Relaxed structures: I4/mmm KrF2(101) on P-3m1 CaZn2P2(10-11)

4 cells of KrF2(101) on 2 of CaZn2P2(10-11), with [010] along [1-210]; the film is strained by +0.0% and −0.3% in the plane and +0.8% along its normal. The learned potential PET-MAD placed the film on the substrate, for up to three pairs of terminations. DFT then relaxed up to 6 Å on each side of the interface, with the rest of the substrate held and the rest of the film rigid, and the same atoms of each slab alone.

The strained slab of I4/mmm KrF2(101) alone (48 F and 24 Kr atoms), relaxed in r2SCAN+rVV10:
72
Lattice="4.0037 0 0 0 15.2485 0 0 0 33.6" pbc="T T F"
F 2.964 3.792 7.185
F 0.964 7.6 7.218
F 2.965 11.417 7.208
F 0.965 15.227 7.227
Kr 2.962 2.204 8.218
Kr 0.962 6.003 8.242
Kr 2.963 9.823 8.234
Kr 0.962 13.627 8.246
F 2.965 0.582 9.224
F 0.966 4.393 9.262
F 2.966 8.21 9.253
F 0.966 12.02 9.271
F 0.961 2.168 10.678
F 2.963 5.979 10.675
F 0.961 9.79 10.674
F 2.963 13.599 10.671
Kr 0.963 0.574 11.716
Kr 2.964 4.379 11.709
Kr 0.963 8.184 11.701
Kr 2.964 12.001 11.706
F 2.966 2.784 12.747
F 0.964 6.596 12.747
F 2.966 10.408 12.747
F 0.964 14.22 12.747
F 2.958 0.367 13.995
F 0.957 4.179 13.995
F 2.958 7.991 13.995
F 0.957 11.803 13.995
Kr 0.958 2.633 15.091
Kr 2.959 6.445 15.091
Kr 0.958 10.257 15.091
Kr 2.959 14.069 15.091
F 0.964 1.085 16.185
F 2.966 4.897 16.185
F 0.964 8.71 16.185
F 2.966 12.522 16.185
F 2.958 2.48 17.433
F 0.957 6.292 17.433
F 2.958 10.104 17.433
F 0.957 13.917 17.433
Kr 2.959 0.934 18.53
Kr 0.958 4.747 18.53
Kr 2.959 8.559 18.53
Kr 0.958 12.371 18.53
F 0.964 3.199 19.623
F 2.966 7.011 19.623
F 0.964 10.823 19.623
F 2.966 14.635 19.623
F 0.957 0.782 20.871
F 2.958 4.594 20.871
F 0.957 8.406 20.871
F 2.958 12.218 20.871
Kr 2.973 3.119 22.062
Kr 0.971 6.931 22.062
Kr 2.973 10.744 22.062
Kr 0.971 14.556 22.062
F 2.968 1.618 23.227
F 0.966 5.43 23.227
F 2.968 9.242 23.227
F 0.966 13.054 23.227
F 0.939 3.274 24.792
F 2.941 7.086 24.792
F 0.939 10.898 24.792
F 2.941 14.71 24.792
Kr 0.95 1.68 25.86
Kr 2.952 5.492 25.86
Kr 0.95 9.305 25.86
Kr 2.952 13.117 25.86
F 0.969 0.164 27.002
F 2.971 3.976 27.002
F 0.969 7.788 27.002
F 2.971 11.6 27.002
